Relaxed point defects in SiInS (R-3m)

Each is one defect in a periodic cell, named by the atoms that it adds and removes. Nearby atoms may have rearranged, and its site needn't be the most stable one. Unless it was free, the lattice is the bulk crystal's, which may come from another functional.

In in place of one S atom (In17S15Si16, charge -1), loosely relaxed in r2SCAN+rVV10:
48
Lattice="1.9323 -10.0403 0 -9.6613 -3.3468 0 0 -4.4624 -11.2935" pbc="T T T"
Si -3.869 -13.363 -10.988
Si -5.779 -16.711 -10.887
Si -7.715 -13.41 -10.906
Si -0.024 -13.366 -10.878
Si -5.799 -10.03 -10.925
Si -1.958 -10.049 -10.933
Si -3.858 -6.674 -10.928
Si -0.002 -6.662 -10.787
In -3.896 -13.39 -8.408
In -1.995 -10.109 -8.36
In -7.698 -13.521 -8.313
In -5.803 -10.066 -8.318
In -3.811 -6.685 -8.331
In 0.032 -13.411 -8.211
In -7.718 -6.724 -8.223
In 0.01 -6.812 -8.105
S -7.616 -11.332 -7.155
S -3.883 -11.215 -7.173
S -0.067 -11.073 -7.161
S -5.654 -7.863 -7.178
S -3.995 -4.469 -7.198
S -5.719 -14.456 -7.14
S -2.022 -7.965 -7.142
In 0.037 -4.532 -6.637
S -3.883 -13.364 -4.151
S -7.725 -13.346 -4.166
S -5.793 -10.013 -4.18
S -1.899 -10.024 -4.182
S -7.825 -6.676 -4.173
S -3.897 -6.65 -4.213
S -1.874 -3.332 -4.153
S 0.008 -6.586 -4.142
In -7.706 -11.127 -2.975
In -3.844 -11.116 -3
In 0.027 -11.109 -2.959
In -5.82 -7.779 -3.034
In -1.956 -7.775 -3.04
In -7.751 -4.417 -2.953
In -3.873 -4.441 -3.012
In -0.01 -4.426 -2.826
Si -7.735 -11.17 -0.389
Si -3.864 -11.142 -0.415
Si -5.82 -7.788 -0.425
Si -1.924 -7.799 -0.444
Si -3.869 -4.441 -0.409
Si -1.915 -1.095 -0.352
Si -7.749 -4.445 -0.341
Si -0.001 -4.435 -0.265

In in place of one S atom (In17S15Si16, charge -3), relaxed in r2SCAN+rVV10:
48
Lattice="1.9323 -10.0403 0 -9.6613 -3.3468 0 0 -4.4624 -11.2935" pbc="T T T"
Si -3.866 -13.392 -10.963
Si -1.951 -10.07 -10.965
Si -3.865 -6.675 -10.957
Si -5.798 -16.69 -10.915
Si -7.73 -13.435 -10.901
Si -0.025 -13.367 -10.864
Si -5.822 -10.043 -10.903
Si -0.018 -6.711 -10.927
In -3.891 -13.45 -8.38
In -1.949 -10.097 -8.382
In -3.817 -6.706 -8.353
In 0.248 -13.557 -8.253
In -7.721 -13.512 -8.295
In -5.826 -10.072 -8.305
In -7.951 -6.871 -8.271
In 0.003 -6.442 -8.302
S -1.941 -7.907 -7.261
S -5.745 -14.51 -7.158
S -7.718 -11.268 -7.246
S -3.872 -11.217 -7.216
S -0.071 -11.156 -7.196
S -5.709 -7.837 -7.23
S -3.91 -4.473 -7.244
In 0.042 -4.525 -6.294
S -1.896 -10.005 -4.272
S 0.002 -6.587 -4.305
S -7.691 -13.378 -4.176
S -3.844 -13.334 -4.176
S -5.809 -10.009 -4.152
S -3.889 -6.665 -4.174
S -7.721 -6.631 -4.081
S -1.93 -3.31 -4.025
In -1.871 -7.777 -3.057
In -7.788 -11.14 -3.003
In -3.815 -11.082 -3.033
In 0 -11.052 -2.971
In -5.783 -7.79 -2.963
In -3.901 -4.457 -2.967
In 0.032 -4.474 -2.902
In -7.691 -4.376 -2.927
Si -3.873 -11.15 -0.452
Si -7.748 -11.182 -0.416
Si -5.821 -7.815 -0.378
Si -1.921 -7.837 -0.441
Si -3.892 -4.461 -0.388
Si 0.004 -4.477 -0.355
Si -7.753 -4.435 -0.36
Si -1.931 -1.077 -0.396

In in place of one S atom (In17S15Si16, charge +2, atomic moments summing to 0.5 μB), relaxed in r2SCAN+rVV10:
48
Lattice="1.9323 -10.0403 0 -9.6613 -3.3468 0 0 -4.4624 -11.2935" pbc="T T T"
Si -5.83 -16.727 -11.08
Si -0.018 -13.39 -11.037
Si -3.888 -6.699 -10.954
Si -0.023 -6.608 -10.992
Si -3.874 -13.405 -10.886
Si -5.791 -10.041 -10.938
Si -7.698 -13.405 -10.842
Si -1.979 -10.06 -10.816
In -7.709 -6.632 -8.515
In 0.111 -13.483 -8.441
In -0.076 -6.716 -8.411
In -3.835 -13.431 -8.273
In -5.833 -10.068 -8.335
In -3.894 -6.715 -8.34
In -7.739 -13.443 -8.241
In -1.978 -10.135 -8.214
S -7.818 -11.129 -7.182
S -5.911 -7.807 -7.208
S -1.94 -7.802 -7.151
S -3.771 -4.494 -7.175
S -5.804 -14.612 -7.104
S 0.005 -11.289 -7.146
S -3.953 -11.209 -7.093
In 0.242 -4.498 -5.949
S -3.804 -13.361 -4.206
S -7.707 -13.31 -4.23
S -5.769 -9.991 -4.233
S -1.909 -9.983 -4.23
S -3.902 -6.679 -4.214
S -1.789 -3.396 -4.14
S -7.801 -6.716 -3.988
S -0.037 -6.565 -4.027
In -3.831 -11.12 -3.057
In 0.026 -11.097 -3.09
In -7.672 -11.09 -3.046
In -5.743 -7.838 -2.957
In -2.014 -7.795 -2.98
In -3.85 -4.483 -3.01
In -7.709 -4.351 -3.048
In -0.025 -4.433 -2.639
Si -7.764 -11.119 -0.46
Si -7.711 -4.469 -0.451
Si -1.982 -1.116 -0.479
Si -3.868 -11.138 -0.437
Si -5.799 -7.816 -0.358
Si -1.971 -7.796 -0.374
Si -3.854 -4.464 -0.394
Si -0.014 -4.461 -0.114

In in place of one S atom (In17S15Si16, charge -2, atomic moments summing to 0.6 μB), relaxed in r2SCAN+rVV10:
48
Lattice="1.9323 -10.0403 0 -9.6613 -3.3468 0 0 -4.4624 -11.2935" pbc="T T T"
Si -5.797 -16.703 -10.983
Si -3.877 -6.667 -10.959
Si -7.73 -13.422 -10.903
Si -3.886 -13.384 -10.945
Si -0.038 -13.349 -10.868
Si -5.823 -10.036 -10.921
Si -1.966 -10.044 -10.929
Si -0.005 -6.674 -10.92
In -3.887 -13.471 -8.351
In -7.984 -6.994 -8.389
In -3.826 -6.685 -8.359
In -7.694 -13.524 -8.305
In 0.268 -13.439 -8.252
In -5.774 -10.084 -8.319
In -1.937 -10.047 -8.34
In 0.203 -6.494 -8.307
S -5.733 -7.839 -7.253
S -1.87 -7.795 -7.281
S -5.763 -14.666 -7.218
S -7.633 -11.303 -7.196
S -3.847 -11.223 -7.19
S -0.049 -11.107 -7.16
S -3.856 -4.453 -7.249
In -0.032 -4.58 -6.233
S -7.71 -13.365 -4.188
S -3.856 -13.343 -4.207
S -5.808 -10.007 -4.178
S -1.904 -9.985 -4.24
S -3.913 -6.656 -4.195
S -0.033 -6.639 -4.153
S -7.779 -6.689 -4.141
S -1.935 -3.296 -4.018
In -7.739 -11.145 -2.994
In -3.831 -11.099 -3.048
In -0.001 -11.041 -2.957
In -5.811 -7.791 -2.987
In -1.97 -7.782 -3.005
In -3.915 -4.451 -2.978
In -7.705 -4.417 -3.002
In -0.002 -4.459 -2.852
Si -3.874 -11.134 -0.462
Si -7.76 -11.169 -0.419
Si -5.827 -7.805 -0.392
Si -1.948 -7.811 -0.404
Si -7.743 -4.444 -0.425
Si -3.895 -4.45 -0.395
Si -1.939 -1.064 -0.375
Si -0.007 -4.458 -0.306

Si in place of one In atom (In15S16Si17, charge -1), relaxed in r2SCAN+rVV10:
48
Lattice="1.9323 -10.0403 0 -9.6613 -3.3468 0 0 -4.4624 -11.2935" pbc="T T T"
Si -3.882 -13.379 -10.966
Si -1.946 -10.041 -10.965
Si -5.792 -16.744 -10.873
Si -7.732 -13.391 -10.93
Si -5.805 -10.047 -10.902
Si -3.872 -6.696 -10.912
Si 0.009 -6.707 -10.874
Si -0.029 -13.372 -10.793
Si -0.899 -12.907 -8.619
In -3.73 -13.303 -8.366
In -1.964 -10.249 -8.367
In -7.624 -13.508 -8.347
In -5.816 -10.081 -8.288
In -7.773 -6.77 -8.269
In -3.748 -6.774 -8.33
In 0.021 -6.68 -8.269
S 0.098 -11.442 -7.28
S -3.601 -4.46 -7.265
S -5.667 -14.541 -7.194
S -7.726 -11.288 -7.171
S -1.867 -7.963 -7.195
S -5.727 -7.817 -7.179
S -0.008 -4.499 -7.187
S -3.919 -11.158 -7.044
S -3.879 -13.347 -4.177
S -1.913 -10.024 -4.156
S 0.013 -6.671 -4.161
S -7.746 -6.634 -4.194
S -3.86 -6.646 -4.177
S -7.75 -13.357 -4.113
S -5.815 -10.017 -4.108
S -1.945 -3.29 -4.1
In -3.85 -11.129 -2.977
In -1.931 -7.776 -3.017
In -5.82 -7.746 -3.009
In -7.725 -4.431 -2.973
In -3.893 -4.423 -2.982
In 0.014 -4.435 -2.996
In -7.753 -11.132 -2.92
In -0.008 -11.109 -2.9
Si -3.879 -11.161 -0.38
Si -5.817 -7.798 -0.416
Si -1.934 -7.814 -0.432
Si -7.738 -4.46 -0.373
Si -3.889 -4.458 -0.395
Si -0.004 -4.454 -0.395
Si -7.747 -11.177 -0.32
Si -1.929 -1.095 -0.301

Si in place of one S atom (In16S15Si17, charge +2), loosely relaxed in r2SCAN+rVV10:
48
Lattice="1.9323 -10.0403 0 -9.6613 -3.3468 0 0 -4.4624 -11.2935" pbc="T T T"
Si -5.826 -16.723 -11.072
Si 0.003 -13.4 -11.011
Si -5.795 -10.035 -10.994
Si -3.884 -6.696 -10.988
Si -0.01 -6.599 -10.96
Si -3.872 -13.403 -10.948
Si -7.682 -13.419 -10.841
Si -1.979 -10.069 -10.817
In -8.009 -6.748 -8.463
In 0.318 -13.529 -8.407
In -5.828 -10.041 -8.378
In -3.931 -6.698 -8.372
In -0.069 -6.515 -8.373
In -3.819 -13.44 -8.326
In -7.712 -13.39 -8.232
In -1.942 -10.114 -8.209
S -5.973 -7.781 -7.292
S -3.71 -4.465 -7.252
S -5.786 -14.618 -7.174
S 0.049 -11.29 -7.179
S -3.946 -11.202 -7.151
S -7.827 -11.054 -7.213
S -1.933 -7.75 -7.205
Si 0.065 -4.532 -5.47
S -3.783 -13.394 -4.271
S -7.697 -13.305 -4.303
S -5.751 -10.038 -4.288
S -1.89 -10.001 -4.279
S -3.914 -6.73 -4.247
S -1.715 -3.453 -4.184
S -7.893 -6.786 -4.121
S -0.026 -6.501 -4.033
In -3.809 -11.154 -3.09
In -7.642 -11.111 -3.064
In 0.055 -11.062 -3.108
In -7.711 -4.36 -3.109
In -5.772 -7.897 -3.014
In -2.013 -7.826 -2.997
In -3.869 -4.541 -3.042
In -0.005 -4.413 -2.515
Si -7.763 -11.13 -0.477
Si -3.872 -11.15 -0.473
Si -7.72 -4.463 -0.497
Si -1.963 -1.124 -0.49
Si -5.813 -7.813 -0.403
Si -1.935 -7.807 -0.379
Si -3.84 -4.463 -0.419
Si -0.003 -4.452 -0.022

Si in place of one S atom (In16S15Si17, charge +4), loosely relaxed in r2SCAN+rVV10:
48
Lattice="1.9323 -10.0403 0 -9.6613 -3.3468 0 0 -4.4624 -11.2935" pbc="T T T"
Si -0.007 -8.914 -11.236
Si -5.809 -16.747 -11.141
Si 0.005 -13.406 -11.13
Si -5.78 -10.053 -10.955
Si -3.888 -6.708 -10.959
Si -3.873 -13.405 -10.941
Si 0.003 -6.575 -10.926
Si -7.672 -13.419 -10.822
Si -1.99 -10.072 -10.771
In -0.272 -13.319 -8.561
In -7.501 -6.661 -8.57
In -3.898 -13.445 -8.306
In -5.808 -10.121 -8.34
In -3.848 -6.755 -8.341
In 0.005 -6.749 -8.309
In -7.701 -13.507 -8.229
In -2.006 -10.126 -8.159
S -5.846 -7.87 -7.191
S -3.822 -4.521 -7.165
S -5.781 -14.699 -7.111
S -3.952 -11.264 -7.072
S 0.012 -11.317 -7.127
S -7.762 -11.2 -7.149
S -1.911 -7.813 -7.117
Si 0.033 -4.451 -5.434
S -7.709 -13.284 -4.293
S -5.73 -10.01 -4.305
S -1.875 -9.974 -4.254
S -3.939 -6.682 -4.279
S -3.796 -13.392 -4.248
S -1.71 -3.437 -4.15
S -7.951 -6.799 -4.096
S -0.018 -6.398 -4.047
In -7.613 -11.072 -3.095
In -3.801 -11.142 -3.099
In 0.064 -11.045 -3.095
In -7.731 -4.348 -3.113
In -5.762 -7.886 -3.016
In -2.06 -7.778 -3.039
In -3.897 -4.534 -3.01
In -0.038 -4.377 -2.442
Si -7.745 -11.108 -0.488
Si -3.848 -11.143 -0.483
Si -7.695 -4.501 -0.488
Si -1.965 -1.159 -0.471
Si -5.808 -7.813 -0.398
Si -1.965 -7.777 -0.416
Si -3.838 -4.471 -0.392

Si in place of one S atom (In16S15Si17, charge -2), loosely relaxed in r2SCAN+rVV10:
48
Lattice="1.9323 -10.0403 0 -9.6613 -3.3468 0 0 -4.4624 -11.2935" pbc="T T T"
Si -3.862 -13.388 -10.952
Si -1.932 -10.058 -10.958
Si -7.739 -13.414 -10.926
Si -5.809 -10.045 -10.905
Si -3.858 -6.691 -10.915
Si -0.003 -6.732 -10.869
Si -5.8 -16.72 -10.84
Si -0.01 -13.388 -10.811
In -3.881 -13.445 -8.368
In -1.931 -10.097 -8.373
In -7.738 -13.468 -8.328
In -5.807 -10.083 -8.308
In -3.852 -6.73 -8.321
In 0.187 -13.545 -8.173
In -7.925 -6.851 -8.189
In 0 -6.567 -8.243
S -5.777 -14.514 -7.188
S -7.7 -11.26 -7.201
S -3.854 -11.218 -7.2
S -0.039 -11.162 -7.18
S -5.748 -7.86 -7.189
S -1.954 -7.914 -7.212
S -3.925 -4.5 -7.196
Si 0.008 -4.588 -6.665
S -1.923 -10.014 -4.171
S 0.016 -6.633 -4.239
S -7.721 -13.366 -4.142
S -3.869 -13.339 -4.149
S -5.804 -10.013 -4.13
S -3.859 -6.659 -4.14
S -7.7 -6.616 -4.13
S -1.951 -3.283 -4.101
In -7.763 -11.134 -2.963
In -3.852 -11.111 -2.97
In -5.79 -7.777 -2.973
In -1.88 -7.774 -3.006
In -3.881 -4.429 -2.97
In 0.019 -4.43 -3.011
In -0.001 -11.091 -2.934
In -7.717 -4.399 -2.926
Si -7.744 -11.19 -0.363
Si -3.875 -11.167 -0.383
Si -5.812 -7.812 -0.387
Si -1.903 -7.834 -0.399
Si -3.878 -4.464 -0.383
Si 0.002 -4.468 -0.416
Si -7.752 -4.447 -0.34
Si -1.917 -1.1 -0.348

Si in place of one S atom (In16S15Si17, charge +3, atomic moments summing to 0.5 μB), loosely relaxed in r2SCAN+rVV10:
48
Lattice="1.9323 -10.0403 0 -9.6613 -3.3468 0 0 -4.4624 -11.2935" pbc="T T T"
Si -0.003 -8.93 -11.258
Si -5.82 -16.751 -11.11
Si 0.009 -13.416 -11.081
Si -5.783 -10.052 -10.965
Si -3.887 -6.71 -10.968
Si -3.872 -13.415 -10.938
Si 0.001 -6.61 -10.945
Si -7.672 -13.426 -10.822
Si -1.983 -10.082 -10.783
In 0.028 -13.48 -8.473
In -7.78 -6.761 -8.502
In -3.893 -6.744 -8.352
In -3.863 -13.462 -8.313
In -5.818 -10.096 -8.35
In -0.034 -6.468 -8.32
In -7.719 -13.441 -8.221
In -1.965 -10.127 -8.174
S 0.035 -11.33 -7.151
S -7.822 -11.109 -7.206
S -5.899 -7.842 -7.23
S -1.897 -7.769 -7.193
S -3.786 -4.513 -7.196
S -5.8 -14.68 -7.146
S -3.947 -11.248 -7.11
Si 0.052 -4.455 -5.419
S -3.789 -13.392 -4.254
S -7.71 -13.288 -4.288
S -5.737 -10.022 -4.296
S -1.886 -9.985 -4.256
S -3.925 -6.701 -4.257
S -7.914 -6.784 -4.078
S -0.021 -6.435 -4.058
S -1.719 -3.434 -4.137
In -7.627 -11.08 -3.08
In -3.811 -11.149 -3.085
In 0.055 -11.049 -3.092
In -7.722 -4.343 -3.103
In -5.757 -7.895 -3.004
In -2.038 -7.797 -3.012
In -3.888 -4.538 -3.011
In -0.023 -4.404 -2.459
Si -3.862 -11.157 -0.468
Si -7.75 -11.122 -0.48
Si -7.706 -4.498 -0.488
Si -1.959 -1.159 -0.475
Si -5.807 -7.82 -0.392
Si -1.949 -7.801 -0.386
Si -3.836 -4.475 -0.395

Si in place of one S atom (In16S15Si17, charge +1, atomic moments summing to 0.5 μB), loosely relaxed in r2SCAN+rVV10:
48
Lattice="1.9323 -10.0403 0 -9.6613 -3.3468 0 0 -4.4624 -11.2935" pbc="T T T"
Si -5.839 -16.696 -10.986
Si 0.014 -13.412 -10.992
Si -5.794 -10.032 -10.98
Si -3.888 -6.705 -10.978
Si -7.703 -13.406 -10.873
Si -3.861 -13.39 -10.949
Si -1.956 -10.063 -10.88
Si -0.022 -6.62 -10.837
In 0.343 -13.499 -8.368
In -5.87 -10.025 -8.368
In -3.988 -6.705 -8.358
In -8.105 -6.615 -8.356
In -7.744 -13.368 -8.26
In -3.828 -13.409 -8.341
In -1.985 -10.126 -8.285
In -0.204 -6.543 -8.183
S -6.049 -7.761 -7.289
S -3.733 -4.457 -7.274
S -3.965 -11.182 -7.168
S -0.005 -11.236 -7.2
S -7.834 -11.083 -7.194
S -2.09 -7.873 -7.16
S -5.78 -14.475 -7.135
Si 0.068 -4.662 -5.879
S -1.67 -3.505 -4.348
S -3.782 -13.398 -4.207
S -7.666 -13.346 -4.24
S -5.735 -10.028 -4.242
S -1.856 -10.047 -4.234
S -3.852 -6.74 -4.218
S -7.76 -6.715 -4.112
S 0.021 -6.533 -4.108
In -3.804 -11.153 -3.052
In 0.089 -11.163 -3.103
In -7.649 -11.124 -3.06
In -3.781 -4.516 -3.081
In -5.756 -7.849 -3.001
In -1.919 -7.83 -3.013
In -7.679 -4.403 -3.009
In 0.068 -4.397 -2.689
Si -7.76 -11.132 -0.472
Si -1.945 -1.149 -0.451
Si -3.882 -11.149 -0.44
Si -5.806 -7.812 -0.402
Si -1.913 -7.818 -0.393
Si -3.839 -4.464 -0.44
Si -7.745 -4.442 -0.395
Si -0.002 -4.43 -0.148

Si in place of one S atom (In16S15Si17, charge -1, atomic moments summing to 0.4 μB), loosely relaxed in r2SCAN+rVV10:
48
Lattice="1.9323 -10.0403 0 -9.6613 -3.3468 0 0 -4.4624 -11.2935" pbc="T T T"
Si -3.866 -13.383 -10.954
Si -5.786 -16.727 -10.855
Si -7.73 -13.409 -10.914
Si -0.017 -13.385 -10.86
Si -1.941 -10.052 -10.94
Si -5.8 -10.045 -10.905
Si -3.859 -6.693 -10.91
Si -0.001 -6.711 -10.835
In -3.885 -13.419 -8.371
In -1.962 -10.1 -8.357
In -7.728 -13.48 -8.319
In -5.806 -10.087 -8.304
In -3.842 -6.723 -8.315
In 0.037 -13.454 -8.221
In -7.76 -6.759 -8.214
In 0.002 -6.732 -8.188
S -5.761 -14.493 -7.155
S -7.675 -11.285 -7.151
S -3.866 -11.217 -7.169
S -0.048 -11.138 -7.162
S -5.719 -7.87 -7.156
S -1.979 -7.93 -7.155
S -3.953 -4.497 -7.173
Si 0.004 -4.526 -6.983
S -1.916 -10.024 -4.15
S -3.866 -6.657 -4.169
S 0.022 -6.645 -4.164
S -7.721 -13.363 -4.137
S -3.876 -13.357 -4.137
S -5.795 -10.009 -4.146
S -7.743 -6.643 -4.144
S -1.921 -3.309 -4.137
In -7.72 -11.136 -2.96
In -3.856 -11.122 -2.974
In -5.798 -7.772 -2.994
In -1.922 -7.778 -3.01
In -3.868 -4.434 -2.986
In 0.007 -4.433 -2.952
In 0.015 -11.119 -2.943
In -7.731 -4.421 -2.93
Si -7.733 -11.179 -0.363
Si -3.868 -11.161 -0.384
Si -5.811 -7.806 -0.396
Si -1.923 -7.815 -0.414
Si -3.873 -4.459 -0.39
Si 0 -4.459 -0.363
Si -7.746 -4.457 -0.33
Si -1.917 -1.112 -0.344

S in place of one In atom (In15S17Si16, charge +1), loosely relaxed in r2SCAN+rVV10:
48
Lattice="1.9323 -10.0403 0 -9.6613 -3.3468 0 0 -4.4624 -11.2935" pbc="T T T"
Si -3.956 -13.356 -10.969
Si -7.774 -13.349 -10.951
Si -0.164 -13.293 -11.008
Si -2.003 -9.994 -10.97
Si -3.934 -6.675 -10.917
Si -5.858 -16.732 -10.781
Si -5.857 -10.021 -10.846
Si -0.032 -6.663 -10.788
S -0.098 -13.339 -8.67
In -7.515 -13.455 -8.395
In -3.88 -13.347 -8.4
In -1.996 -10.105 -8.399
In -3.737 -6.903 -8.363
In -5.798 -10.094 -8.222
In -7.755 -6.834 -8.164
In 0.086 -6.673 -8.172
S 0.028 -11.559 -7.564
S -3.504 -4.298 -7.592
S -5.659 -14.56 -7.116
S -7.686 -11.345 -7.088
S -3.815 -11.219 -7.095
S -1.842 -7.96 -7.111
S -5.667 -7.834 -7.095
S 0.262 -4.665 -6.827
S -3.909 -6.604 -4.214
S -7.78 -13.362 -4.096
S -3.916 -13.344 -4.14
S -5.857 -10.01 -4.084
S -1.968 -10.032 -4.112
S -0.019 -6.653 -4.093
S -7.768 -6.603 -4.137
S -1.984 -3.267 -4.071
In -2.003 -7.758 -3.064
In -5.83 -7.73 -3.021
In -3.924 -4.416 -2.969
In -0.02 -4.396 -2.972
In -7.783 -11.146 -2.925
In -3.916 -11.136 -2.945
In -0.036 -11.09 -2.892
In -7.757 -4.413 -2.915
Si -2.08 -7.736 -0.479
Si -5.865 -7.75 -0.424
Si -3.958 -4.435 -0.384
Si -0.056 -4.401 -0.363
Si -7.775 -11.142 -0.305
Si -3.957 -11.145 -0.34
Si -7.787 -4.431 -0.315
Si -1.977 -1.086 -0.271

S in place of one In atom (In15S17Si16, charge +3), loosely relaxed in r2SCAN+rVV10:
48
Lattice="1.9323 -10.0403 0 -9.6613 -3.3468 0 0 -4.4624 -11.2935" pbc="T T T"
Si -3.872 -13.405 -10.95
Si -5.8 -16.757 -10.948
Si -7.731 -13.386 -10.914
Si -5.804 -10.049 -10.853
Si -1.913 -10.029 -10.907
Si -3.895 -6.685 -10.905
Si 0.034 -6.681 -10.91
In -3.873 -13.321 -8.36
In -7.696 -6.632 -8.361
In -7.629 -13.437 -8.319
In -2.009 -10.142 -8.319
In -3.845 -6.835 -8.317
In -0.066 -6.813 -8.327
In -5.849 -10.071 -8.242
S 0.036 -13.42 -8.062
S -3.522 -4.312 -7.182
S -5.705 -14.516 -7.089
S 0.04 -11.524 -7.128
S -7.808 -11.227 -7.088
S -3.885 -11.197 -7.062
S -1.939 -7.93 -7.087
S -5.848 -7.795 -7.099
S -0.259 -4.339 -7.144
S -7.725 -13.369 -4.156
S -3.839 -13.369 -4.157
S -5.772 -9.985 -4.174
S -7.741 -6.675 -4.167
S -0.007 -6.613 -4.166
S -1.915 -10.01 -4.149
S -3.88 -6.626 -4.125
S -1.944 -3.311 -4.068
In -7.719 -11.107 -3.092
In -1.929 -7.763 -3.062
In -3.863 -11.14 -3.015
In 0.01 -11.103 -2.989
In -5.813 -7.77 -2.981
In -7.705 -4.449 -3.008
In 0.016 -4.408 -2.951
In -3.882 -4.422 -2.915
Si -3.878 -11.161 -0.406
Si -7.683 -11.124 -0.445
Si -5.805 -7.794 -0.371
Si -1.978 -7.775 -0.408
Si -7.705 -4.474 -0.4
Si 0.008 -4.449 -0.359
Si -3.878 -4.468 -0.319
Si -1.932 -1.157 -0.342
Si 0.002 -8.914 -0.067

S in place of one In atom (In15S17Si16, charge -1), loosely relaxed in r2SCAN+rVV10:
48
Lattice="1.9323 -10.0403 0 -9.6613 -3.3468 0 0 -4.4624 -11.2935" pbc="T T T"
Si 0.008 -13.169 -11.054
Si -7.709 -13.32 -11.01
Si -1.971 -9.981 -11
Si -5.795 -9.987 -10.894
Si -5.826 -16.699 -10.825
Si -3.863 -13.355 -10.83
Si -3.861 -6.614 -10.802
Si -0.012 -6.636 -10.814
S 0.098 -13.316 -8.918
In -7.636 -13.52 -8.456
In -2.031 -10.138 -8.436
In -5.814 -10.15 -8.293
In -3.748 -13.568 -8.216
In -7.844 -6.855 -8.194
In -3.86 -6.688 -8.174
In 0.015 -6.677 -8.189
S 0.001 -11.6 -7.715
S -5.833 -14.592 -7.162
S -7.728 -11.372 -7.188
S -3.854 -11.256 -7.16
S -1.89 -7.99 -7.165
S -5.786 -7.945 -7.159
S -4.035 -4.663 -6.861
S 0.211 -4.698 -6.817
S -7.752 -13.375 -4.156
S -5.738 -9.968 -4.181
S -3.854 -6.607 -4.169
S -3.916 -13.301 -4.117
S -1.927 -10.035 -4.124
S -0.004 -6.653 -4.107
S -7.7 -6.621 -4.11
S -1.94 -3.237 -4.098
In -7.673 -11.114 -3.067
In -1.969 -7.778 -3.02
In -5.752 -7.749 -2.982
In -3.892 -4.376 -2.988
In 0.005 -4.389 -2.989
In -3.873 -11.101 -2.904
In 0.004 -11.077 -2.874
In -7.744 -4.404 -2.926
Si -7.656 -11.075 -0.494
Si -2.019 -7.745 -0.456
Si -5.751 -7.742 -0.386
Si -3.897 -4.351 -0.383
Si -0.016 -4.381 -0.388
Si -3.882 -11.118 -0.301
Si -7.752 -4.414 -0.333
Si -1.934 -1.002 -0.271

S in place of one In atom (In15S17Si16, charge -3), relaxed in r2SCAN+rVV10:
48
Lattice="1.9323 -10.0403 0 -9.6613 -3.3468 0 0 -4.4624 -11.2935" pbc="T T T"
Si -0.081 -13.475 -11.013
Si -7.767 -13.405 -10.879
Si -5.8 -10.052 -10.941
Si -1.928 -10.036 -10.895
Si -3.841 -6.685 -10.919
Si -0.029 -6.663 -10.908
Si -5.797 -16.725 -10.82
Si -3.836 -13.369 -10.841
S -0.494 -13.844 -9.026
In -5.768 -10.058 -8.359
In -7.85 -13.464 -8.273
In -1.816 -10.037 -8.272
In 0 -6.486 -8.28
In -3.709 -6.37 -8.323
In -3.619 -13.433 -8.237
In -7.732 -6.721 -8.186
S -5.813 -14.438 -7.26
S -7.713 -11.152 -7.273
S -5.659 -7.842 -7.316
S -3.823 -11.135 -7.206
S -1.902 -7.732 -7.218
S -0.021 -11.054 -7.019
S 0.207 -4.499 -6.924
S -4.366 -4.746 -6.63
S -1.932 -3.394 -4.252
S -7.708 -13.35 -4.18
S -1.989 -10.014 -4.166
S -3.883 -13.31 -4.074
S -5.834 -10.029 -4.113
S -3.907 -6.699 -4.145
S 0.009 -6.698 -4.114
S -7.705 -6.647 -4.104
In -0.008 -11.191 -3.131
In -1.973 -7.786 -2.992
In -3.854 -4.448 -2.995
In -0.008 -4.435 -2.99
In -7.744 -11.169 -2.906
In -3.889 -11.093 -2.897
In -5.805 -7.808 -2.919
In -7.741 -4.413 -2.939
Si -1.943 -1.162 -0.559
Si -1.966 -7.784 -0.438
Si -3.864 -4.46 -0.386
Si -7.743 -4.438 -0.36
Si -0.009 -4.439 -0.386
Si -7.755 -11.187 -0.318
Si -3.869 -11.136 -0.32
Si -5.804 -7.846 -0.328

S in place of one In atom (In15S17Si16, charge -2, atomic moments summing to 0.6 μB), loosely relaxed in r2SCAN+rVV10:
48
Lattice="1.9323 -10.0403 0 -9.6613 -3.3468 0 0 -4.4624 -11.2935" pbc="T T T"
Si -0.03 -13.309 -11.037
Si -7.741 -13.357 -10.941
Si -3.836 -13.352 -10.851
Si -5.801 -10.015 -10.912
Si -1.946 -10.01 -10.939
Si -0.023 -6.645 -10.861
Si -5.809 -16.706 -10.824
Si -3.853 -6.636 -10.842
S -0.273 -13.554 -8.991
In -7.785 -13.5 -8.356
In -5.805 -10.123 -8.321
In -1.891 -10.099 -8.337
In -3.682 -13.493 -8.243
In -7.808 -6.779 -8.192
In -3.838 -6.59 -8.217
In -0.006 -6.569 -8.233
S -0.017 -11.353 -7.306
S -5.823 -14.505 -7.225
S -7.741 -11.265 -7.221
S -3.84 -11.194 -7.187
S -5.76 -7.913 -7.212
S -1.903 -7.862 -7.183
S 0.195 -4.59 -6.868
S -4.207 -4.712 -6.737
S -7.743 -13.366 -4.175
S -1.955 -10.026 -4.164
S -3.894 -6.644 -4.161
S -1.949 -3.322 -4.177
S -3.903 -13.31 -4.097
S -5.786 -9.999 -4.143
S 0.002 -6.672 -4.126
S -7.707 -6.633 -4.11
In -7.717 -11.141 -2.991
In -0.011 -11.145 -2.996
In -1.977 -7.777 -3.031
In -3.881 -4.412 -2.974
In -0.006 -4.413 -2.994
In -3.875 -11.098 -2.908
In -5.784 -7.777 -2.947
In -7.751 -4.408 -2.937
Si -1.985 -7.754 -0.477
Si -7.699 -11.121 -0.412
Si -5.777 -7.791 -0.352
Si -3.877 -4.397 -0.363
Si -0.016 -4.405 -0.391
Si -1.944 -1.077 -0.409
Si -3.873 -11.12 -0.314
Si -7.749 -4.421 -0.346
